Relaxed structures from a DFT study of these cases:
- Mo on Ni's site in NiAl (Pm-3m)
- Mo on Al's site in NiAl (Pm-3m)

They can include metastable forms and reference structures, such as a clean host or a free molecule. Learned potentials proposed many of the starting structures, and made any amorphous part.

A periodic cell (Al108MoNi107), relaxed in r2SCAN:
216
Lattice="8.5921 8.5921 8.5921 -8.5921 8.5921 -8.5921 -8.5921 -8.5921 8.5921" pbc="T T T"
Al -7.123 7.123 -7.123
Ni -8.592 5.701 -5.701
Ni -5.722 5.722 -5.722
Ni -5.701 8.592 -5.701
Al -10.028 4.288 -4.288
Al -7.156 4.288 -4.288
Al -4.296 4.296 -4.296
Al -7.154 7.154 -4.288
Al -4.288 7.156 -4.288
Al -4.288 10.028 -4.288
Ni -11.455 2.862 -2.862
Ni -8.592 2.86 -2.86
Ni -5.729 2.862 -2.862
Ni -2.87 2.87 -2.87
Ni -8.592 5.722 -2.861
Ni -5.73 5.73 -2.863
Ni -2.862 5.729 -2.862
Ni -5.722 8.592 -2.861
Ni -2.86 8.592 -2.86
Ni -2.862 11.455 -2.862
Al -1.469 1.469 -1.469
Al -12.88 1.438 -1.438
Al -10.026 1.428 -1.428
Al -7.158 1.428 -1.428
Al -4.304 1.438 -1.438
Al -10.023 4.296 -1.431
Al -7.161 4.296 -1.431
Al -4.304 4.304 -1.436
Al -1.438 4.304 -1.438
Al -7.164 7.164 -1.434
Al -4.296 7.161 -1.431
Al -1.428 7.158 -1.428
Al -4.296 10.023 -1.431
Al -1.428 10.026 -1.428
Al -1.438 12.88 -1.438
Ni -14.285 0 0
Ni -11.494 0 0
Ni -8.592 0 0
Ni -5.691 0 0
Ni -2.9 0 0
Mo 0 0 0
Ni -11.453 2.87 0
Ni -8.592 2.862 0
Ni -5.731 2.87 0
Ni -2.891 2.891 0
Ni 0 2.9 0
Ni -8.592 5.731 0
Ni -5.732 5.732 0
Ni -2.87 5.731 0
Ni 0 5.691 0
Ni -5.731 8.592 0
Ni -2.862 8.592 0
Ni 0 8.592 0
Ni -2.87 11.453 0
Ni 0 11.494 0
Ni 0 14.285 0
Al -12.88 -1.438 1.438
Al -10.026 -1.428 1.428
Al -7.158 -1.428 1.428
Al -4.304 -1.438 1.438
Al -12.88 1.438 1.438
Al -10.026 1.428 1.428
Al -7.158 1.428 1.428
Al -4.304 1.438 1.438
Al -10.023 4.296 1.431
Al -7.161 4.296 1.431
Al -4.304 4.304 1.436
Al -1.438 4.304 1.438
Al 1.438 4.304 1.438
Al -7.164 7.164 1.434
Al -4.296 7.161 1.431
Al -1.428 7.158 1.428
Al 1.428 7.158 1.428
Al -4.296 10.023 1.431
Al -1.428 10.026 1.428
Al 1.428 10.026 1.428
Al -1.438 12.88 1.438
Al 1.438 12.88 1.438
Al -1.469 -1.469 1.469
Al -1.469 1.469 1.469
Al 1.469 1.469 1.469
Ni -11.455 -2.862 2.862
Ni -8.592 -2.86 2.86
Ni -5.729 -2.862 2.862
Ni -2.87 -2.87 2.87
Ni -11.453 0 2.87
Ni -8.592 0 2.862
Ni -5.731 0 2.87
Ni -2.891 0 2.891
Ni 0 0 2.9
Ni -11.455 2.862 2.862
Ni -8.592 2.86 2.86
Ni -5.729 2.862 2.862
Ni -2.87 2.87 2.87
Ni 0 2.891 2.891
Ni 2.87 2.87 2.87
Ni -8.592 5.722 2.861
Ni -5.73 5.73 2.863
Ni -2.862 5.729 2.862
Ni 0 5.731 2.87
Ni 2.862 5.729 2.862
Ni -5.722 8.592 2.861
Ni -2.86 8.592 2.86
Ni 0 8.592 2.862
Ni 2.86 8.592 2.86
Ni -2.862 11.455 2.862
Ni 0 11.453 2.87
Ni 2.862 11.455 2.862
Al -10.028 -4.288 4.288
Al -7.156 -4.288 4.288
Al -4.296 -4.296 4.296
Al -10.023 -1.431 4.296
Al -7.161 -1.431 4.296
Al -4.304 -1.436 4.304
Al -1.438 -1.438 4.304
Al -10.023 1.431 4.296
Al -7.161 1.431 4.296
Al -4.304 1.436 4.304
Al -1.438 1.438 4.304
Al 1.438 1.438 4.304
Al -10.028 4.288 4.288
Al -7.156 4.288 4.288
Al -4.296 4.296 4.296
Al -1.436 4.304 4.304
Al 1.436 4.304 4.304
Al 4.296 4.296 4.296
Al -7.154 7.154 4.288
Al -4.288 7.156 4.288
Al -1.431 7.161 4.296
Al 1.431 7.161 4.296
Al 4.288 7.156 4.288
Al -4.288 10.028 4.288
Al -1.431 10.023 4.296
Al 1.431 10.023 4.296
Al 4.288 10.028 4.288
Ni -8.592 -5.701 5.701
Ni -5.722 -5.722 5.722
Ni -8.592 -2.861 5.722
Ni -5.73 -2.863 5.73
Ni -2.862 -2.862 5.729
Ni -8.592 0 5.731
Ni -5.732 0 5.732
Ni -2.87 0 5.731
Ni 0 0 5.691
Ni -8.592 2.861 5.722
Ni -5.73 2.863 5.73
Ni -2.862 2.862 5.729
Ni 0 2.87 5.731
Ni 2.862 2.862 5.729
Ni -8.592 5.701 5.701
Ni -5.722 5.722 5.722
Ni -2.863 5.73 5.73
Ni 0 5.732 5.732
Ni 2.863 5.73 5.73
Ni 5.722 5.722 5.722
Ni -5.701 8.592 5.701
Ni -2.861 8.592 5.722
Ni 0 8.592 5.731
Ni 2.861 8.592 5.722
Ni 5.701 8.592 5.701
Al -7.123 -7.123 7.123
Al -7.123 7.123 7.123
Al 7.123 7.123 7.123
Al -7.154 -4.288 7.154
Al -4.288 -4.288 7.156
Al -7.164 -1.434 7.164
Al -4.296 -1.431 7.161
Al -1.428 -1.428 7.158
Al -7.164 1.434 7.164
Al -4.296 1.431 7.161
Al -1.428 1.428 7.158
Al 1.428 1.428 7.158
Al -7.154 4.288 7.154
Al -4.288 4.288 7.156
Al -1.431 4.296 7.161
Al 1.431 4.296 7.161
Al 4.288 4.288 7.156
Al -4.288 7.154 7.154
Al -1.434 7.164 7.164
Al 1.434 7.164 7.164
Al 4.288 7.154 7.154
Ni -5.701 -5.701 8.592
Ni -5.722 -2.861 8.592
Ni -2.86 -2.86 8.592
Ni -5.731 0 8.592
Ni -2.862 0 8.592
Ni 0 0 8.592
Ni -5.722 2.861 8.592
Ni -2.86 2.86 8.592
Ni 0 2.862 8.592
Ni 2.86 2.86 8.592
Ni -5.701 5.701 8.592
Ni -2.861 5.722 8.592
Ni 0 5.731 8.592
Ni 2.861 5.722 8.592
Ni 5.701 5.701 8.592
Al -4.288 -4.288 10.028
Al -4.296 -1.431 10.023
Al -1.428 -1.428 10.026
Al -4.296 1.431 10.023
Al -1.428 1.428 10.026
Al 1.428 1.428 10.026
Al -4.288 4.288 10.028
Al -1.431 4.296 10.023
Al 1.431 4.296 10.023
Al 4.288 4.288 10.028
Ni -2.862 -2.862 11.455
Ni -2.87 0 11.453
Ni 0 0 11.494
Ni -2.862 2.862 11.455
Ni 0 2.87 11.453
Ni 2.862 2.862 11.455
Al -1.438 -1.438 12.88
Al -1.438 1.438 12.88
Al 1.438 1.438 12.88
Ni 0 0 14.285

A periodic cell (Al107MoNi108), relaxed in r2SCAN:
216
Lattice="8.5921 8.5921 8.5921 -8.5921 8.5921 -8.5921 -8.5921 -8.5921 8.5921" pbc="T T T"
Ni -5.722 8.586 -5.722
Al -10.024 4.295 -4.297
Al -4.297 4.295 -4.297
Al -7.16 7.154 -4.29
Al -4.292 7.156 -4.292
Al -4.29 10.024 -4.29
Ni -8.593 2.865 -2.864
Ni -5.727 2.865 -2.864
Ni -8.594 5.724 -2.86
Ni -5.726 5.724 -2.86
Ni -2.864 5.728 -2.864
Ni -5.725 8.589 -2.854
Ni -2.86 8.59 -2.86
Ni -2.86 11.458 -2.86
Al -10.021 1.432 -1.431
Al -4.299 1.432 -1.431
Al -10.023 4.296 -1.432
Al -7.16 4.296 -1.432
Al -4.297 4.296 -1.432
Al -1.436 4.3 -1.436
Al -7.16 7.161 -1.429
Al -4.297 7.161 -1.431
Al -1.432 7.161 -1.432
Al -4.297 10.024 -1.429
Al -1.432 10.024 -1.432
Al -1.432 12.887 -1.432
Ni -8.586 -0.001 -0.001
Ni -5.734 -0.001 -0.001
Ni -11.446 2.867 -0.003
Ni -8.586 2.865 -0.001
Ni -5.734 2.865 -0.001
Ni -2.874 2.867 -0.003
Ni -0.006 2.87 -0.006
Ni -8.593 5.728 -0.001
Ni -5.727 5.728 -0.001
Ni -2.868 5.732 -0.002
Ni -0.003 5.738 -0.003
Ni -5.728 8.592 0.006
Ni -2.864 8.591 -0.001
Ni -0.001 8.598 -0.001
Ni -2.864 11.457 -0.001
Ni -0.001 11.45 -0.001
Ni -0.003 14.31 -0.003
Al -10.021 -1.431 1.432
Al -4.299 -1.431 1.432
Al -12.871 1.432 1.432
Al -10.022 1.432 1.432
Al -7.16 1.432 1.432
Al -4.299 1.432 1.432
Al -1.449 1.432 1.432
Mo 1.432 1.432 1.432
Al -10.021 4.295 1.432
Al -7.16 4.3 1.432
Al -4.299 4.295 1.432
Al -1.438 4.302 1.432
Al 1.432 4.313 1.432
Al -7.16 7.156 1.432
Al -4.296 7.16 1.432
Al -1.431 7.163 1.432
Al 1.432 7.163 1.432
Al -4.292 10.024 1.432
Al -1.436 10.024 1.432
Al 1.432 10.024 1.432
Al -1.431 12.885 1.432
Al 1.432 12.886 1.432
Al 1.432 15.735 1.432
Ni -8.593 -2.864 2.865
Ni -5.727 -2.864 2.865
Ni -11.446 -0.003 2.867
Ni -8.586 -0.001 2.865
Ni -5.734 -0.001 2.865
Ni -2.874 -0.003 2.867
Ni -0.006 -0.006 2.87
Ni -11.446 2.867 2.867
Ni -8.586 2.865 2.865
Ni -5.734 2.865 2.865
Ni -2.874 2.867 2.867
Ni -0.006 2.87 2.87
Ni 2.87 2.87 2.87
Ni -8.593 5.728 2.865
Ni -5.727 5.728 2.865
Ni -2.868 5.732 2.866
Ni -0.003 5.738 2.867
Ni 2.867 5.738 2.867
Ni -5.728 8.592 2.858
Ni -2.864 8.591 2.865
Ni -0.001 8.598 2.865
Ni 2.865 8.598 2.865
Ni -2.864 11.457 2.865
Ni -0.001 11.45 2.865
Ni 2.865 11.45 2.865
Ni -0.003 14.31 2.867
Ni 2.867 14.31 2.867
Al -10.024 -4.297 4.295
Al -4.297 -4.297 4.295
Al -10.023 -1.432 4.296
Al -7.16 -1.432 4.296
Al -4.297 -1.432 4.296
Al -1.436 -1.436 4.3
Al -10.021 1.432 4.295
Al -7.16 1.432 4.3
Al -4.299 1.432 4.295
Al -1.438 1.432 4.302
Al 1.432 1.432 4.313
Al -10.023 4.296 4.296
Al -7.16 4.296 4.296
Al -4.297 4.296 4.296
Al -1.436 4.3 4.3
Al 1.432 4.302 4.302
Al 4.3 4.3 4.3
Al -7.16 7.161 4.293
Al -4.297 7.161 4.295
Al -1.432 7.161 4.296
Al 1.432 7.163 4.295
Al 4.296 7.161 4.296
Al -4.297 10.024 4.293
Al -1.432 10.024 4.296
Al 1.432 10.024 4.3
Al 4.296 10.024 4.296
Al 1.432 12.885 4.295
Ni -8.594 -2.86 5.724
Ni -5.726 -2.86 5.724
Ni -2.864 -2.864 5.728
Ni -8.593 -0.001 5.728
Ni -5.727 -0.001 5.728
Ni -2.868 -0.002 5.732
Ni -0.003 -0.003 5.738
Ni -8.593 2.865 5.728
Ni -5.727 2.865 5.728
Ni -2.868 2.866 5.732
Ni -0.003 2.867 5.738
Ni 2.867 2.867 5.738
Ni -8.594 5.724 5.724
Ni -5.726 5.724 5.724
Ni -2.864 5.728 5.728
Ni -0.002 5.732 5.732
Ni 2.866 5.732 5.732
Ni 5.728 5.728 5.728
Ni -5.725 8.589 5.718
Ni -2.86 8.59 5.724
Ni -0.001 8.591 5.728
Ni 2.865 8.591 5.728
Ni 5.724 8.59 5.724
Ni -2.86 11.458 5.724
Ni 5.724 11.458 5.724
Al -7.16 -4.29 7.154
Al -4.292 -4.292 7.156
Al -7.16 -1.429 7.161
Al -4.297 -1.431 7.161
Al -1.432 -1.432 7.161
Al -7.16 1.432 7.156
Al -4.296 1.432 7.16
Al -1.431 1.432 7.163
Al 1.432 1.432 7.163
Al -7.16 4.293 7.161
Al -4.297 4.295 7.161
Al -1.432 4.296 7.161
Al 1.432 4.295 7.163
Al 4.296 4.296 7.161
Al -7.16 7.154 7.154
Al -4.292 7.156 7.156
Al -1.431 7.161 7.161
Al 1.432 7.16 7.16
Al 4.295 7.161 7.161
Al 7.156 7.156 7.156
Al -4.29 10.024 7.154
Al 1.432 10.024 7.156
Al 7.154 10.024 7.154
Ni -5.722 -5.722 8.586
Ni -5.725 -2.854 8.589
Ni -2.86 -2.86 8.59
Ni -5.728 0.006 8.592
Ni -2.864 -0.001 8.591
Ni -0.001 -0.001 8.598
Ni -5.728 2.858 8.592
Ni -2.864 2.865 8.591
Ni -0.001 2.865 8.598
Ni 2.865 2.865 8.598
Ni -5.725 5.718 8.589
Ni -2.86 5.724 8.59
Ni -0.001 5.728 8.591
Ni 2.865 5.728 8.591
Ni 5.724 5.724 8.59
Ni -5.722 8.586 8.586
Ni -2.854 8.589 8.589
Ni 5.718 8.589 8.589
Ni 8.586 8.586 8.586
Al -4.29 -4.29 10.024
Al -4.297 -1.429 10.024
Al -1.432 -1.432 10.024
Al -4.292 1.432 10.024
Al -1.436 1.432 10.024
Al 1.432 1.432 10.024
Al -4.297 4.293 10.024
Al -1.432 4.296 10.024
Al 1.432 4.3 10.024
Al 4.296 4.296 10.024
Al -4.29 7.154 10.024
Al 1.432 7.156 10.024
Al 7.154 7.154 10.024
Ni -2.86 -2.86 11.458
Ni -2.864 -0.001 11.457
Ni -0.001 -0.001 11.45
Ni -2.864 2.865 11.457
Ni -0.001 2.865 11.45
Ni 2.865 2.865 11.45
Ni -2.86 5.724 11.458
Ni 5.724 5.724 11.458
Al -1.432 -1.432 12.887
Al -1.431 1.432 12.885
Al 1.432 1.432 12.886
Al 1.432 4.295 12.885
Ni -0.003 -0.003 14.31
Ni -0.003 2.867 14.31
Ni 2.867 2.867 14.31
Al 1.432 1.432 15.735
